Relaxed structures: Pm-3m ScPt3(100) on Fm-3m TiC(100)

5 cells of ScPt3(100) on 8 of TiC(100), with [02-1] along [001]; the film is strained by −2.6% and −2.6% in the plane and +2.8% along its normal. The learned potential PET-MAD placed the film on the substrate, for up to three pairs of terminations. DFT then relaxed up to 6 Å on each side of the interface, with the rest of the substrate held and the rest of the film rigid, and the same atoms of each slab alone.

The interface (48 C, 45 Pt, 15 Sc and 48 Ti atoms), relaxed in r2SCAN+rVV10:
156
Lattice="6.1178 6.1178 0 -6.1178 6.1178 0 0 0 38.4" pbc="T T F"
C -0.001 0 7.562
C -3.06 3.059 7.562
C -0.001 3.059 7.562
C 3.058 3.059 7.562
C -3.06 6.118 7.562
C -0.001 6.118 7.562
C 3.058 6.118 7.562
C -0.001 9.177 7.562
Ti -1.531 1.53 7.663
Ti 1.528 1.53 7.663
Ti -4.59 4.589 7.663
Ti -1.531 4.589 7.663
Ti 1.528 4.589 7.663
Ti 4.587 4.589 7.663
Ti -1.531 7.648 7.663
Ti 1.528 7.648 7.663
C 1.528 1.529 9.736
C -1.531 4.588 9.736
C 1.528 4.588 9.736
C 4.587 4.588 9.736
C -1.531 7.647 9.736
C 1.528 7.647 9.736
C 4.587 7.647 9.736
C 1.528 10.706 9.736
Ti -0.001 0.002 9.752
Ti -3.06 3.061 9.752
Ti -0.001 3.061 9.752
Ti 3.058 3.061 9.752
Ti -3.06 6.12 9.752
Ti -0.001 6.12 9.752
Ti 3.058 6.12 9.752
Ti -0.001 9.178 9.752
C 0 -0.001 11.889
Ti -1.53 1.532 11.897
Ti 1.528 1.532 11.897
C -3.059 3.058 11.889
C 0 3.058 11.889
C 3.059 3.058 11.889
Ti -4.589 4.591 11.897
Ti -1.53 4.591 11.897
Ti 1.528 4.591 11.897
Ti 4.587 4.591 11.897
C -3.059 6.117 11.889
C 0 6.117 11.889
C 3.058 6.117 11.889
Ti -1.53 7.65 11.897
Ti 1.528 7.649 11.897
C 0 9.176 11.889
Ti -0.001 0.001 14.048
Ti -0.001 3.059 14.047
Ti -3.059 6.118 14.047
Ti -0.001 6.118 14.048
Ti 3.057 6.118 14.047
Ti -0.001 9.178 14.047
C -1.53 1.531 14.06
Ti -3.06 3.059 14.054
Ti 3.058 3.059 14.052
C -1.531 4.589 14.06
C 1.526 4.586 14.06
C 4.584 4.592 14.06
C -4.586 7.645 14.06
C 1.529 7.648 14.06
C -1.528 7.651 14.06
C 1.528 10.706 14.06
Ti -1.527 1.54 16.197
C -3.06 3.059 16.214
C 0 3.054 16.199
C 3.058 3.059 16.219
Ti -1.542 4.592 16.197
Ti 1.521 4.574 16.195
Ti 4.573 4.595 16.195
C -3.055 6.12 16.199
C -0.001 6.118 16.215
C 3.052 6.116 16.199
C 6.117 6.118 16.215
Ti -4.576 7.64 16.195
Ti 1.539 7.644 16.197
Ti -1.524 7.661 16.195
C -0.003 9.182 16.199
Ti 1.525 10.695 16.197
Ti 0.003 3.042 18.267
Ti 3.057 3.059 18.321
Ti -3.043 6.123 18.268
Ti -0.001 6.117 18.294
Ti 3.041 6.113 18.267
Ti 6.117 6.118 18.294
Ti -0.007 9.193 18.268
Ti 3.057 9.176 18.332
C -1.506 1.56 18.406
C 1.495 4.548 18.408
C -1.562 4.613 18.407
C 4.547 4.621 18.408
C -4.55 7.614 18.408
C 1.559 7.622 18.406
C -1.498 7.687 18.408
C 1.503 10.674 18.407
Pt -1.287 2.316 20.465
Pt 1.236 3.771 20.458
Pt -2.322 4.833 20.466
Pt 3.768 4.875 20.458
Pt -3.777 7.356 20.457
Pt 2.314 7.398 20.465
Pt -1.244 8.461 20.457
Pt 1.279 9.916 20.466
Pt -0.005 6.115 20.836
Pt 6.113 6.115 20.836
Pt 0.623 1.927 22.603
Sc 3.054 3.056 22.555
Sc -0.636 4.262 22.627
Sc -4.269 5.483 22.627
Pt 1.925 5.488 22.603
Pt -1.934 6.744 22.604
Sc 4.26 6.747 22.627
Sc 0.627 7.969 22.627
Pt 3.054 9.174 22.592
Pt -0.633 10.303 22.603
Pt 1.225 3.685 24.649
Pt 3.682 4.885 24.649
Pt -0.005 6.115 24.619
Pt 6.113 6.115 24.619
Pt -3.692 7.345 24.649
Pt -1.235 8.546 24.649
Pt -1.228 2.442 24.664
Pt -2.449 4.892 24.664
Pt 2.44 7.339 24.664
Pt 1.219 9.789 24.664
Pt 0.607 1.834 26.681
Sc 3.054 3.055 26.695
Sc -0.617 4.279 26.695
Sc -4.287 5.502 26.695
Pt 1.831 5.504 26.681
Pt -1.84 6.728 26.681
Sc 4.277 6.726 26.695
Sc 0.607 7.949 26.695
Pt 3.054 9.175 26.681
Pt -0.616 10.399 26.681
Pt -1.229 2.444 28.733
Pt 1.218 3.67 28.734
Pt -2.453 4.893 28.734
Pt 3.665 4.891 28.733
Pt -0.006 6.115 28.733
Pt 6.112 6.117 28.734
Pt -3.677 7.338 28.733
Pt 2.441 7.34 28.734
Pt -1.229 8.564 28.734
Pt 1.218 9.786 28.733
Pt 0.604 1.833 30.739
Pt 1.827 5.503 30.739
Pt -1.844 6.727 30.739
Pt 3.051 9.174 30.739
Pt -0.62 10.398 30.739
Sc 3.05 3.055 30.888
Sc -0.62 4.279 30.888
Sc -4.291 5.502 30.888
Sc 4.274 6.726 30.888
Sc 0.603 7.949 30.888

The strained slab of Pm-3m ScPt3(100) alone (45 Pt and 15 Sc atoms), relaxed in r2SCAN+rVV10:
60
Lattice="6.1178 6.1178 0 -6.1178 6.1178 0 0 0 24" pbc="T T F"
Pt -1.232 2.443 6.886
Pt 1.215 3.667 6.886
Pt -2.455 4.89 6.886
Pt 3.662 4.89 6.886
Pt -0.009 6.114 6.886
Pt 6.109 6.114 6.886
Pt -3.679 7.337 6.886
Pt 2.439 7.337 6.886
Pt -1.232 8.561 6.886
Pt 1.215 9.784 6.886
Pt 0.604 1.831 8.842
Sc 3.051 3.055 8.795
Sc -0.62 4.278 8.794
Sc -4.291 5.502 8.794
Pt 1.827 5.502 8.842
Pt -1.844 6.726 8.842
Sc 4.274 6.725 8.795
Sc 0.604 7.949 8.794
Pt 3.051 9.173 8.842
Pt -0.62 10.396 8.842
Pt -1.231 2.443 10.875
Pt 1.216 3.667 10.875
Pt -2.455 4.891 10.875
Pt 3.663 4.89 10.875
Pt -0.008 6.114 10.875
Pt 6.11 6.114 10.875
Pt -3.679 7.337 10.875
Pt 2.439 7.338 10.875
Pt -1.231 8.561 10.875
Pt 1.216 9.785 10.875
Pt 0.604 1.833 12.898
Sc 3.051 3.054 12.912
Sc -0.62 4.277 12.912
Sc -4.29 5.501 12.912
Pt 1.828 5.503 12.898
Pt -1.843 6.727 12.898
Sc 4.275 6.724 12.912
Sc 0.604 7.948 12.912
Pt 3.052 9.174 12.898
Pt -0.619 10.398 12.898
Pt -1.232 2.443 14.95
Pt 1.215 3.668 14.951
Pt -2.455 4.892 14.951
Pt 3.662 4.89 14.95
Pt -0.009 6.114 14.95
Pt 6.109 6.115 14.951
Pt -3.679 7.337 14.95
Pt 2.439 7.339 14.951
Pt -1.232 8.562 14.951
Pt 1.215 9.784 14.95
Pt 0.601 1.832 16.956
Pt 1.824 5.502 16.956
Pt -1.846 6.726 16.956
Pt 3.048 9.173 16.956
Pt -0.623 10.396 16.956
Sc 3.048 3.054 17.106
Sc -0.623 4.278 17.106
Sc -4.293 5.501 17.106
Sc 4.271 6.725 17.106
Sc 0.601 7.948 17.106

The interface (48 C, 45 Pt, 15 Sc and 48 Ti atoms), relaxed in r2SCAN+rVV10:
156
Lattice="6.1178 6.1178 0 -6.1178 6.1178 0 0 0 38.4" pbc="T T F"
C -0.001 0 7.652
C -3.06 3.059 7.652
C -0.001 3.059 7.652
C 3.058 3.059 7.652
C -3.06 6.118 7.652
C -0.001 6.118 7.652
C 3.058 6.118 7.652
C -0.001 9.177 7.652
Ti -1.531 1.53 7.752
Ti 1.528 1.53 7.752
Ti -4.59 4.589 7.752
Ti -1.531 4.589 7.752
Ti 1.528 4.589 7.752
Ti 4.587 4.589 7.752
Ti -1.531 7.648 7.752
Ti 1.528 7.648 7.752
Ti -0.001 0.002 9.841
C 1.528 1.529 9.825
Ti -3.06 3.061 9.841
Ti -0.001 3.061 9.841
Ti 3.058 3.061 9.841
C -1.531 4.588 9.825
C 1.528 4.588 9.825
C 4.587 4.588 9.825
Ti -3.06 6.12 9.841
Ti -0.001 6.12 9.841
Ti 3.058 6.12 9.841
C -1.531 7.647 9.825
C 1.528 7.647 9.825
C 4.587 7.647 9.825
Ti -0.001 9.178 9.841
C 1.528 10.706 9.825
C 0 -0.001 11.978
Ti -1.53 1.532 11.986
Ti 1.528 1.532 11.986
C -3.059 3.058 11.978
C 0 3.058 11.978
C 3.059 3.058 11.978
Ti -4.589 4.591 11.986
Ti -1.53 4.591 11.986
Ti 1.528 4.591 11.986
Ti 4.587 4.591 11.986
C -3.059 6.117 11.978
C 0 6.117 11.978
C 3.058 6.117 11.978
Ti -1.53 7.65 11.986
Ti 1.528 7.649 11.986
C 0 9.176 11.978
Ti 0.001 0.005 14.127
C 1.529 1.53 14.148
Ti -3.058 3.061 14.123
Ti 0.004 3.058 14.127
Ti -3.064 6.12 14.127
Ti -0.001 6.117 14.123
Ti 3.059 6.118 14.123
C 1.529 7.648 14.135
Ti -3.061 9.173 14.127
Ti -0.002 9.178 14.123
C -1.529 1.534 14.161
C -1.53 4.589 14.155
C 1.532 4.588 14.161
C 4.588 4.589 14.155
C -1.531 7.645 14.161
C 1.525 10.708 14.161
Ti -1.533 1.538 16.241
Ti 1.537 4.592 16.241
Ti -1.526 7.64 16.241
Ti 1.521 10.703 16.241
Ti 1.529 1.53 16.29
C -3.066 3.07 16.302
C -0.012 3.052 16.323
C 3.051 3.071 16.323
Ti -1.53 4.589 16.261
Ti 4.588 4.589 16.261
C -3.048 6.125 16.323
C 0.006 6.107 16.302
C 3.069 6.125 16.301
Ti 1.529 7.648 16.254
C -0.011 9.171 16.301
C 0.007 12.225 16.323
Ti -0.043 3.003 18.352
Ti 3.002 3.102 18.352
Ti -6.061 6.075 18.352
Ti 0.054 6.096 18.358
Ti -3.016 6.175 18.352
Ti 3.082 6.172 18.357
C 1.529 7.647 18.445
Ti -0.023 9.123 18.357
Ti 3.004 9.2 18.358
C 1.529 1.53 18.48
C -1.53 4.589 18.621
C 4.588 4.589 18.619
C 1.534 4.595 18.705
C -1.523 7.643 18.705
C 4.581 7.652 18.705
C 1.524 10.699 18.706
Pt -4.588 7.646 20.555
Pt -1.996 2.732 20.657
Pt 2.734 5.054 20.656
Pt -1.062 6.442 20.657
Sc 1.53 7.646 20.728
Pt 0.327 10.238 20.657
Sc 0.335 4.082 20.842
Sc -3.392 5.092 20.842
Sc 5.094 6.45 20.841
Sc -2.034 8.841 20.841
Pt -1.528 4.587 22.74
Pt 0.927 5.824 22.745
Pt 3.352 7.042 22.745
Pt -0.292 8.25 22.745
Pt 2.135 9.468 22.745
Pt -1.528 10.705 22.74
Pt -0.277 2.142 22.778
Pt 2.145 3.335 22.778
Pt -5.201 5.839 22.778
Pt -2.78 7.032 22.779
Pt -2.144 2.759 24.793
Sc 0.312 3.974 24.809
Sc -3.369 5.199 24.809
Pt 2.761 5.202 24.793
Pt -0.913 6.415 24.793
Sc 5.202 6.427 24.809
Pt -4.587 7.646 24.829
Sc 1.531 7.646 24.825
Sc -2.141 8.864 24.809
Pt 0.3 10.089 24.793
Pt -0.305 2.14 26.835
Pt 2.143 3.364 26.835
Pt -1.528 4.587 26.835
Pt -5.199 5.811 26.835
Pt 0.918 5.81 26.835
Pt -2.753 7.034 26.835
Pt 3.366 7.034 26.835
Pt -0.304 8.258 26.835
Pt 2.142 9.481 26.835
Pt -1.529 10.705 26.835
Pt 1.53 1.53 28.843
Pt -2.141 2.753 28.843
Pt 2.753 5.2 28.843
Pt -0.917 6.424 28.843
Pt 0.306 10.095 28.843
Sc 0.307 3.975 28.904
Sc -3.364 5.199 28.904
Sc 5.201 6.422 28.904
Sc 1.531 7.646 28.904
Sc -2.14 8.87 28.904
Pt -0.307 2.14 30.823
Pt 2.14 3.365 30.825
Pt -1.531 4.589 30.825
Pt 4.587 4.588 30.823
Pt -5.202 5.812 30.825
Pt 0.916 5.811 30.823
Pt -2.754 7.035 30.823
Pt 3.363 7.036 30.825
Pt -0.307 8.259 30.825
Pt 2.14 9.482 30.823

The strained slab of Pm-3m ScPt3(100) alone (45 Pt and 15 Sc atoms), relaxed in r2SCAN+rVV10:
60
Lattice="6.1178 6.1178 0 -6.1178 6.1178 0 0 0 24" pbc="T T F"
Sc 0.309 3.973 6.923
Sc -3.361 5.197 6.923
Sc 5.204 6.421 6.923
Sc 1.533 7.644 6.923
Sc -2.138 8.868 6.923
Pt -2.138 2.75 7.061
Pt 2.757 5.197 7.061
Pt -0.914 6.421 7.061
Pt -4.585 7.644 7.061
Pt 0.309 10.091 7.061
Pt -0.302 2.138 9.048
Pt 2.145 3.362 9.047
Pt -1.526 4.585 9.047
Pt -5.197 5.809 9.047
Pt 0.921 5.809 9.048
Pt -2.75 7.032 9.048
Pt 3.368 7.032 9.047
Pt -0.302 8.256 9.047
Pt 2.145 9.479 9.048
Pt -1.526 10.703 9.048
Pt -2.138 2.75 11.082
Sc 0.309 3.973 11.076
Sc -3.361 5.197 11.076
Pt 2.756 5.197 11.082
Pt -0.914 6.42 11.082
Sc 5.204 6.42 11.076
Pt -4.585 7.644 11.082
Sc 1.533 7.644 11.076
Sc -2.138 8.867 11.076
Pt 0.309 10.091 11.082
Pt -0.302 2.138 13.113
Pt 2.146 3.361 13.112
Pt -1.525 4.585 13.112
Pt -5.196 5.809 13.112
Pt 0.921 5.808 13.113
Pt -2.75 7.032 13.113
Pt 3.369 7.032 13.112
Pt -0.302 8.256 13.112
Pt 2.145 9.479 13.113
Pt -1.526 10.703 13.113
Pt -2.138 2.751 15.121
Pt 2.756 5.198 15.121
Pt -0.914 6.422 15.121
Pt -4.585 7.645 15.121
Pt 0.309 10.092 15.121
Sc 0.31 3.973 15.182
Sc -3.361 5.197 15.182
Sc 5.204 6.42 15.182
Sc 1.533 7.644 15.182
Sc -2.137 8.867 15.182
Pt -0.304 2.138 17.101
Pt 2.143 3.363 17.102
Pt -1.528 4.587 17.102
Pt -5.199 5.81 17.102
Pt 0.919 5.809 17.101
Pt -2.751 7.033 17.101
Pt 3.366 7.034 17.102
Pt -0.304 8.257 17.102
Pt 2.143 9.48 17.101
Pt -1.528 10.703 17.101
